Relaxed structures from a DFT study of Mg on Cu's site at the 1/2⟨110⟩ 60° dislocation in Cu (Fm-3m)

They can include metastable forms and reference structures, such as a clean host or a free molecule. Learned potentials proposed many of the starting structures, and made any amorphous part.

The defect in the dipole's cell (Cu629Mg), relaxed in PBEsol with the first 420 atoms held:
630
Lattice="38.3183 0 -0.6299 1.134 24.7042 0.6525 0 0 7.559" pbc="T T T"
Cu 37.302 9.267 -0.253
Cu 34.447 11.239 -0.177
Cu 31.819 0.883 -0.057
Cu 28.772 2.868 -0.083
Cu 25.798 4.902 -0.086
Cu 21.376 4.965 -0.121
Cu 16.905 5.121 -0.135
Cu 22.924 6.986 -0.073
Cu 27.272 6.958 -0.053
Cu 31.613 7.018 -0.056
Cu 18.603 7.118 -0.092
Cu 35.933 7.139 -0.117
Cu 33.022 9.123 -0.106
Cu 30.176 11.139 -0.064
Cu 31.607 13.244 -0.091
Cu 36.321 1.027 0.007
Cu 33.232 2.956 -0.027
Cu 37.722 3.107 0.033
Cu 30.205 4.933 -0.049
Cu 34.618 5.036 -0.019
Cu 24.434 9.028 -0.037
Cu 28.729 9.04 -0.048
Cu 20.152 9.137 -0.045
Cu 1.882 7.311 0.271
Cu 33.239 19.514 0.436
Cu 31.522 23.528 0.525
Cu 34.638 21.572 0.59
Cu 36.044 23.65 0.636
Cu 2.519 1.179 0.718
Cu 0.779 5.183 0.729
Cu 37.773 19.651 0.664
Cu 39.147 21.733 0.676
Cu 3.948 3.23 0.837
Cu 36.519 17.538 0.844
Cu 7.054 1.239 0.867
Cu 38.01 13.446 0.908
Cu 11.574 1.232 0.953
Cu 8.514 3.272 1.002
Cu 5.376 5.264 1.049
Cu 36.582 11.314 0.997
Cu 35.155 15.408 1.004
Cu 13.071 3.241 1.051
Cu 19.151 5.034 1.129
Cu 14.624 5.216 1.125
Cu 9.965 5.306 1.124
Cu 38.073 7.225 1.056
Cu 35.164 9.186 1.094
Cu 33.741 13.292 1.095
Cu 29.57 0.842 1.157
Cu 34.068 0.947 1.237
Cu 31.001 2.902 1.207
Cu 23.59 4.921 1.154
Cu 28.002 4.907 1.194
Cu 32.408 4.977 1.225
Cu 20.756 7.04 1.176
Cu 25.098 6.959 1.198
Cu 29.444 6.98 1.209
Cu 33.777 7.071 1.185
Cu 16.478 7.215 1.163
Cu 8.213 7.37 1.197
Cu 12.332 7.409 1.169
Cu 26.582 9.021 1.222
Cu 22.288 9.067 1.22
Cu 30.876 9.075 1.191
Cu 18.027 9.23 1.212
Cu 13.807 9.441 1.219
Cu 9.595 9.493 1.25
Cu 28.043 11.108 1.226
Cu 32.311 11.181 1.15
Cu 32.265 17.403 1.168
Cu 35.471 3.026 1.258
Cu 36.843 5.107 1.274
Cu 5.38 9.435 1.33
Cu 6.79 11.538 1.327
Cu 15.279 11.455 1.26
Cu 11.032 11.574 1.276
Cu 8.23 13.638 1.325
Cu 12.496 13.624 1.302
Cu 9.696 15.72 1.333
Cu 6.839 17.767 1.347
Cu 3.883 19.775 1.335
Cu 2.234 23.81 1.326
Cu 4.005 7.338 1.35
Cu 2.533 11.462 1.442
Cu 3.964 13.57 1.393
Cu 1.111 15.571 1.445
Cu 5.401 15.675 1.358
Cu 2.503 17.683 1.365
Cu 11.186 17.778 1.36
Cu 8.288 19.837 1.367
Cu 5.296 21.849 1.355
Cu 9.753 21.882 1.421
Cu 6.732 23.905 1.412
Cu 1.119 9.351 1.524
Cu 11.227 23.913 1.505
Cu 32.362 21.517 1.75
Cu 0.26 1.11 1.93
Cu 35.528 19.575 1.856
Cu 36.899 21.653 1.904
Cu 33.785 23.576 1.852
Cu 38.3 23.733 1.927
Cu 1.669 3.186 1.986
Cu 38.663 17.619 2.031
Cu 4.785 1.219 2.052
Cu 9.318 1.248 2.18
Cu 6.231 3.251 2.2
Cu 3.078 5.236 2.17
Cu 38.716 11.397 2.162
Cu 37.29 15.494 2.156
Cu 34.39 17.446 2.242
Cu 10.794 3.279 2.294
Cu 37.302 9.267 2.267
Cu 34.447 11.239 2.343
Cu 35.876 13.363 2.262
Cu 28.772 2.868 2.437
Cu 25.798 4.902 2.434
Cu 21.376 4.965 2.399
Cu 16.905 5.121 2.384
Cu 7.662 5.286 2.365
Cu 12.299 5.29 2.387
Cu 22.924 6.986 2.447
Cu 18.603 7.118 2.427
Cu 35.933 7.139 2.403
Cu 14.389 7.326 2.424
Cu 10.282 7.41 2.438
Cu 33.022 9.123 2.414
Cu 31.607 13.244 2.429
Cu 33.018 15.344 2.383
Cu 31.819 0.883 2.463
Cu 36.321 1.027 2.526
Cu 33.232 2.956 2.492
Cu 30.205 4.933 2.47
Cu 34.618 5.036 2.501
Cu 27.272 6.958 2.466
Cu 31.613 7.018 2.463
Cu 6.117 7.343 2.503
Cu 24.434 9.028 2.483
Cu 28.729 9.04 2.472
Cu 20.152 9.137 2.475
Cu 15.915 9.339 2.473
Cu 7.49 9.461 2.54
Cu 11.7 9.499 2.49
Cu 30.176 11.139 2.456
Cu 13.156 11.537 2.525
Cu 37.722 3.107 2.552
Cu 4.665 11.505 2.634
Cu 8.911 11.566 2.556
Cu 6.098 13.609 2.611
Cu 10.362 13.648 2.569
Cu 7.548 15.706 2.6
Cu 11.843 15.705 2.593
Cu 4.669 17.732 2.61
Cu 9.011 17.784 2.611
Cu 1.675 19.72 2.579
Cu 6.086 19.815 2.609
Cu 10.493 19.836 2.647
Cu 3.066 21.799 2.589
Cu 7.524 21.876 2.647
Cu 4.482 23.87 2.623
Cu 3.256 9.406 2.669
Cu 1.828 13.517 2.715
Cu 3.254 15.63 2.651
Cu 8.982 23.918 2.724
Cu 1.882 7.311 2.79
Cu 33.239 19.514 2.956
Cu 31.522 23.528 3.045
Cu 34.638 21.572 3.11
Cu 2.519 1.179 3.238
Cu 0.779 5.183 3.249
Cu 37.773 19.651 3.183
Cu 39.147 21.733 3.195
Cu 36.044 23.65 3.156
Cu 7.054 1.239 3.387
Cu 3.948 3.23 3.357
Cu 38.01 13.446 3.427
Cu 36.519 17.538 3.364
Cu 11.574 1.232 3.472
Cu 8.514 3.272 3.521
Cu 36.582 11.314 3.517
Cu 35.155 15.408 3.524
Cu 13.071 3.241 3.571
Cu 19.151 5.034 3.649
Cu 14.624 5.216 3.644
Cu 5.376 5.264 3.569
Cu 9.965 5.306 3.644
Cu 38.073 7.225 3.576
Cu 35.164 9.186 3.614
Cu 33.741 13.292 3.615
Cu 29.57 0.842 3.676
Cu 31.001 2.902 3.727
Cu 23.59 4.921 3.674
Cu 28.002 4.907 3.713
Cu 32.408 4.977 3.744
Cu 20.756 7.04 3.696
Cu 25.098 6.959 3.718
Cu 29.444 6.98 3.729
Cu 33.777 7.071 3.705
Cu 16.478 7.215 3.683
Cu 8.213 7.37 3.717
Cu 12.332 7.409 3.689
Cu 26.582 9.021 3.741
Cu 22.288 9.067 3.739
Cu 30.876 9.075 3.711
Cu 18.027 9.23 3.732
Cu 13.807 9.441 3.739
Cu 28.043 11.108 3.746
Cu 32.311 11.181 3.669
Cu 32.265 17.403 3.688
Cu 34.068 0.947 3.757
Cu 35.471 3.026 3.777
Cu 36.843 5.107 3.793
Cu 5.38 9.435 3.849
Cu 9.595 9.493 3.769
Cu 6.79 11.538 3.847
Cu 15.279 11.455 3.779
Cu 11.032 11.574 3.796
Cu 8.23 13.638 3.844
Cu 12.496 13.624 3.822
Cu 2.234 23.81 3.846
Cu 4.005 7.338 3.87
Cu 3.964 13.57 3.913
Cu 5.401 15.675 3.878
Cu 9.696 15.72 3.853
Cu 2.503 17.683 3.885
Cu 6.839 17.767 3.866
Cu 11.186 17.778 3.88
Cu 3.883 19.775 3.854
Cu 8.288 19.837 3.887
Cu 5.296 21.849 3.875
Cu 9.753 21.882 3.941
Cu 6.732 23.905 3.932
Cu 1.119 9.351 4.043
Cu 2.533 11.462 3.961
Cu 1.111 15.571 3.965
Cu 11.227 23.913 4.024
Cu 32.362 21.517 4.27
Cu 0.26 1.11 4.449
Cu 35.528 19.575 4.376
Cu 36.899 21.653 4.424
Cu 33.785 23.576 4.372
Cu 38.3 23.733 4.447
Cu 1.669 3.186 4.505
Cu 38.663 17.619 4.55
Cu 4.785 1.219 4.571
Cu 9.318 1.248 4.7
Cu 6.231 3.251 4.719
Cu 3.078 5.236 4.69
Cu 38.716 11.397 4.681
Cu 37.29 15.494 4.676
Cu 10.794 3.279 4.814
Cu 37.302 9.267 4.786
Cu 35.876 13.363 4.781
Cu 34.39 17.446 4.762
Cu 21.376 4.965 4.919
Cu 16.905 5.121 4.904
Cu 7.662 5.286 4.885
Cu 12.299 5.29 4.907
Cu 18.603 7.118 4.947
Cu 35.933 7.139 4.922
Cu 14.389 7.326 4.943
Cu 33.022 9.123 4.934
Cu 34.447 11.239 4.862
Cu 31.607 13.244 4.948
Cu 33.018 15.344 4.902
Cu 31.819 0.883 4.982
Cu 36.321 1.027 5.046
Cu 28.772 2.868 4.956
Cu 33.232 2.956 5.012
Cu 25.798 4.902 4.953
Cu 30.205 4.933 4.99
Cu 34.618 5.036 5.02
Cu 22.924 6.986 4.966
Cu 27.272 6.958 4.986
Cu 31.613 7.018 4.983
Cu 6.117 7.343 5.022
Cu 10.282 7.41 4.958
Cu 24.434 9.028 5.003
Cu 28.729 9.04 4.992
Cu 20.152 9.137 4.994
Cu 15.915 9.339 4.992
Cu 11.7 9.499 5.01
Cu 30.176 11.139 4.975
Cu 13.156 11.537 5.045
Cu 37.722 3.107 5.072
Cu 7.49 9.461 5.06
Cu 8.911 11.566 5.076
Cu 6.098 13.609 5.131
Cu 10.362 13.648 5.089
Cu 7.548 15.706 5.12
Cu 11.843 15.705 5.113
Cu 4.669 17.732 5.129
Cu 9.011 17.784 5.13
Cu 1.675 19.72 5.099
Cu 6.086 19.815 5.129
Cu 3.066 21.799 5.109
Cu 4.482 23.87 5.142
Cu 3.256 9.406 5.188
Cu 4.665 11.505 5.153
Cu 1.828 13.517 5.234
Cu 3.254 15.63 5.17
Cu 10.493 19.836 5.167
Cu 7.524 21.876 5.167
Cu 8.982 23.918 5.244
Cu 1.882 7.311 5.31
Cu 33.239 19.514 5.476
Cu 34.638 21.571 5.63
Cu 31.522 23.528 5.564
Cu 37.773 19.651 5.703
Cu 39.147 21.733 5.715
Cu 36.044 23.65 5.675
Cu 2.519 1.179 5.758
Cu 0.779 5.183 5.768
Cu 7.054 1.239 5.907
Cu 3.948 3.23 5.877
Cu 38.01 13.446 5.947
Cu 36.519 17.538 5.883
Cu 11.574 1.232 5.992
Cu 8.514 3.272 6.041
Cu 36.582 11.314 6.036
Cu 35.155 15.408 6.043
Cu 13.071 3.241 6.09
Cu 5.376 5.264 6.088
Cu 38.073 7.225 6.096
Cu 35.164 9.186 6.133
Cu 33.741 13.292 6.134
Cu 29.57 0.842 6.196
Cu 31.001 2.902 6.247
Cu 23.59 4.921 6.194
Cu 28.002 4.907 6.233
Cu 19.151 5.034 6.168
Cu 14.624 5.216 6.164
Cu 9.965 5.306 6.164
Cu 20.756 7.04 6.215
Cu 25.098 6.959 6.237
Cu 29.444 6.98 6.249
Cu 33.777 7.071 6.224
Cu 16.478 7.215 6.202
Cu 8.213 7.37 6.236
Cu 12.332 7.409 6.209
Cu 30.876 9.075 6.231
Cu 32.311 11.181 6.189
Cu 32.265 17.403 6.207
Cu 34.068 0.947 6.277
Cu 35.471 3.026 6.297
Cu 32.408 4.977 6.264
Cu 36.843 5.107 6.313
Cu 26.582 9.021 6.261
Cu 22.288 9.067 6.259
Cu 18.027 9.23 6.251
Cu 13.807 9.441 6.258
Cu 9.595 9.493 6.289
Cu 28.043 11.108 6.265
Cu 15.279 11.455 6.299
Cu 11.032 11.574 6.316
Cu 12.496 13.624 6.342
Cu 4.005 7.338 6.389
Cu 5.38 9.435 6.369
Cu 6.79 11.538 6.367
Cu 3.964 13.57 6.433
Cu 8.23 13.638 6.364
Cu 5.401 15.675 6.397
Cu 9.696 15.72 6.373
Cu 2.503 17.683 6.404
Cu 6.839 17.767 6.386
Cu 11.186 17.778 6.4
Cu 3.883 19.775 6.374
Cu 8.288 19.837 6.406
Cu 5.296 21.849 6.395
Cu 2.234 23.81 6.365
Cu 2.533 11.462 6.481
Cu 1.111 15.571 6.484
Cu 9.753 21.882 6.461
Cu 6.732 23.905 6.452
Cu 11.227 23.913 6.544
Cu 1.119 9.351 6.563
Cu 32.362 21.517 6.789
Cu 35.528 19.575 6.895
Cu 36.899 21.653 6.944
Cu 33.785 23.576 6.892
Cu 0.26 1.11 6.969
Cu 1.669 3.186 7.025
Cu 38.3 23.733 6.966
Cu 4.785 1.219 7.091
Cu 38.663 17.619 7.07
Cu 9.318 1.248 7.22
Cu 6.231 3.251 7.239
Cu 3.078 5.236 7.209
Cu 38.716 11.397 7.201
Cu 37.29 15.494 7.196
Cu 10.794 3.279 7.334
Cu 35.876 13.363 7.301
Cu 34.39 17.446 7.281
Cu 7.662 5.286 7.405
Cu 12.299 5.29 7.426
Cu 33.018 15.344 7.422
Cu 6.117 7.343 7.542
Cu 14.389 7.326 7.463
Cu 10.282 7.41 7.478
Cu 15.915 9.339 7.512
Cu 11.7 9.499 7.53
Cu 7.49 9.461 7.58
Cu 13.156 11.537 7.565
Cu 8.911 11.566 7.595
Cu 10.362 13.648 7.61
Cu 7.548 15.706 7.64
Cu 11.843 15.705 7.633
Cu 4.669 17.732 7.649
Cu 1.675 19.72 7.619
Cu 6.086 19.815 7.648
Cu 3.066 21.799 7.628
Cu 3.256 9.406 7.708
Cu 4.665 11.505 7.673
Cu 6.098 13.609 7.651
Cu 3.254 15.63 7.69
Cu 9.011 17.784 7.651
Cu 10.493 19.836 7.686
Cu 7.524 21.876 7.688
Cu 4.482 23.87 7.662
Cu 1.828 13.517 7.754
Cu 8.982 23.918 7.763
Cu 18.338 0.995 -0.259
Cu 27.325 0.83 -0.151
Cu 22.835 0.853 -0.223
Cu 19.852 2.971 -0.18
Cu 24.317 2.871 -0.144
Cu 25.913 11.094 -0.017
Cu 21.647 11.152 -0.005
Cu 23.119 13.175 0.028
Cu 27.36 13.184 -0.007
Cu 28.775 15.288 0.005
Cu 30.15 17.396 0.034
Cu 24.562 15.246 0.058
Cu 25.956 17.355 0.111
Cu 21.837 17.289 0.154
Cu 24.156 19.455 0.186
Cu 28.674 19.461 0.206
Cu 25.56 21.485 0.283
Cu 20.954 21.585 0.264
Cu 22.483 23.551 0.338
Cu 30.091 21.496 0.386
Cu 27.004 23.508 0.398
Cu 20.59 0.905 1.018
Cu 16.081 1.093 0.987
Cu 25.073 0.824 1.066
Cu 22.088 2.905 1.094
Cu 26.544 2.859 1.145
Cu 17.603 3.062 1.068
Cu 29.48 13.21 1.219
Cu 30.89 15.31 1.211
Cu 23.782 11.1 1.252
Cu 19.517 11.24 1.256
Cu 20.989 13.243 1.295
Cu 25.24 13.169 1.274
Cu 16.748 13.469 1.299
Cu 22.462 15.234 1.341
Cu 26.667 15.264 1.297
Cu 18.234 15.484 1.343
Cu 13.983 15.659 1.338
Cu 23.897 17.328 1.379
Cu 28.043 17.381 1.351
Cu 19.773 17.498 1.392
Cu 15.514 17.685 1.383
Cu 26.406 19.446 1.445
Cu 17.126 19.689 1.435
Cu 12.698 19.812 1.406
Cu 21.696 19.474 1.465
Cu 30.947 19.479 1.537
Cu 23.237 21.465 1.508
Cu 18.688 21.665 1.496
Cu 14.207 21.825 1.47
Cu 15.711 23.819 1.549
Cu 27.817 21.482 1.579
Cu 24.729 23.497 1.62
Cu 20.215 23.638 1.584
Cu 29.259 23.51 1.713
Cu 13.827 1.178 2.232
Cu 22.83 0.844 2.296
Cu 18.334 1.002 2.259
Cu 19.852 2.971 2.339
Cu 15.342 3.158 2.321
Cu 27.318 0.824 2.367
Cu 24.315 2.867 2.375
Cu 25.913 11.094 2.503
Cu 21.647 11.152 2.515
Cu 17.396 11.349 2.516
Cu 23.121 13.167 2.549
Cu 27.359 13.185 2.513
Cu 28.774 15.288 2.525
Cu 18.867 13.358 2.557
Cu 14.625 13.561 2.56
Cu 24.566 15.243 2.58
Cu 20.344 15.359 2.599
Cu 16.115 15.583 2.601
Cu 21.851 17.343 2.647
Cu 25.957 17.352 2.633
Cu 30.15 17.396 2.553
Cu 17.659 17.602 2.65
Cu 13.354 17.744 2.632
Cu 24.061 19.436 2.688
Cu 28.68 19.46 2.725
Cu 19.385 19.599 2.693
Cu 14.905 19.763 2.681
Cu 16.441 21.756 2.744
Cu 11.979 21.866 2.71
Cu 25.522 21.458 2.8
Cu 20.957 21.556 2.763
Cu 17.958 23.732 2.823
Cu 13.467 23.882 2.792
Cu 30.091 21.496 2.904
Cu 22.475 23.534 2.857
Cu 26.987 23.494 2.916
Cu 20.589 0.908 3.535
Cu 16.082 1.092 3.508
Cu 25.071 0.823 3.585
Cu 22.087 2.906 3.612
Cu 17.603 3.061 3.589
Cu 26.543 2.858 3.663
Cu 29.48 13.21 3.739
Cu 30.889 15.31 3.73
Cu 23.782 11.1 3.773
Cu 19.517 11.241 3.775
Cu 20.989 13.245 3.813
Cu 25.241 13.169 3.795
Cu 16.748 13.469 3.819
Cu 22.462 15.239 3.845
Cu 26.667 15.264 3.819
Cu 18.234 15.483 3.862
Cu 13.983 15.659 3.857
Cu 23.898 17.326 3.905
Cu 28.044 17.38 3.871
Cu 19.772 17.497 3.912
Cu 15.514 17.685 3.902
Cu 26.413 19.444 3.948
Cu 21.698 19.468 3.911
Cu 17.127 19.689 3.946
Cu 12.698 19.812 3.927
Cu 23.232 21.46 4.049
Cu 18.688 21.668 4.009
Cu 14.207 21.824 3.99
Cu 30.947 19.48 4.058
Cu 27.821 21.481 4.095
Cu 24.726 23.495 4.139
Cu 20.211 23.646 4.09
Cu 15.71 23.818 4.07
Cu 29.26 23.51 4.231
Cu 22.833 0.855 4.814
Cu 18.337 0.996 4.78
Cu 13.827 1.178 4.752
Cu 15.342 3.157 4.841
Cu 27.325 0.83 4.886
Cu 24.317 2.872 4.894
Cu 19.852 2.971 4.859
Cu 25.913 11.094 5.023
Cu 21.647 11.152 5.034
Cu 17.396 11.347 5.036
Cu 27.359 13.184 5.033
Cu 28.775 15.288 5.045
Cu 23.118 13.175 5.068
Cu 18.864 13.352 5.076
Cu 14.625 13.561 5.08
Cu 24.562 15.244 5.101
Cu 20.337 15.342 5.118
Cu 16.114 15.583 5.121
Cu 21.84 17.296 5.14
Cu 30.15 17.396 5.073
Cu 25.957 17.354 5.156
Cu 17.656 17.6 5.169
Cu 13.354 17.744 5.152
Cu 24.164 19.448 5.188
Cu 28.676 19.461 5.244
Cu 19.362 19.599 5.198
Cu 14.911 19.763 5.201
Cu 11.979 21.867 5.23
Cu 25.562 21.482 5.316
Cu 20.947 21.596 5.261
Cu 16.445 21.754 5.264
Cu 17.962 23.728 5.345
Cu 13.467 23.882 5.312
Cu 30.092 21.496 5.424
Cu 27.005 23.506 5.434
Cu 22.479 23.553 5.376
Cu 16.082 1.091 6.027
Cu 25.086 0.84 6.105
Cu 20.59 0.91 6.057
Cu 22.088 2.907 6.133
Cu 17.604 3.059 6.108
Cu 26.548 2.864 6.184
Cu 30.89 15.31 6.25
Cu 23.781 11.102 6.292
Cu 19.517 11.239 6.295
Cu 20.989 13.242 6.333
Cu 25.24 13.17 6.314
Cu 29.48 13.21 6.258
Cu 16.746 13.466 6.338
Cu 26.667 15.264 6.338
Cu 22.457 15.244 6.373
Cu 18.228 15.474 6.382
Cu 13.983 15.659 6.377
Cu 23.884 17.341 6.422
Cu 28.045 17.38 6.39
Cu 19.767 17.476 6.431
Cu 15.514 17.684 6.422
Cu 12.7 19.813 6.446
Mg 21.773 19.48 6.467
Cu 26.416 19.45 6.477
Cu 17.133 19.688 6.469
Cu 18.703 21.659 6.532
Cu 14.208 21.825 6.51
Cu 30.945 19.48 6.578
Cu 23.318 21.537 6.559
Cu 27.827 21.486 6.617
Cu 20.22 23.637 6.618
Cu 15.712 23.818 6.589
Cu 24.762 23.534 6.66
Cu 29.264 23.513 6.752
Cu 13.826 1.178 7.272
Cu 15.342 3.158 7.36
Cu 17.395 11.347 7.556
Cu 18.864 13.351 7.597
Cu 14.625 13.561 7.6
Cu 20.336 15.34 7.639
Cu 16.114 15.583 7.641
Cu 17.656 17.6 7.689
Cu 13.354 17.745 7.671
Cu 19.361 19.599 7.747
Cu 14.911 19.763 7.72
Cu 11.979 21.867 7.749
Cu 16.445 21.754 7.782
Cu 13.467 23.882 7.831
Cu 17.963 23.729 7.862
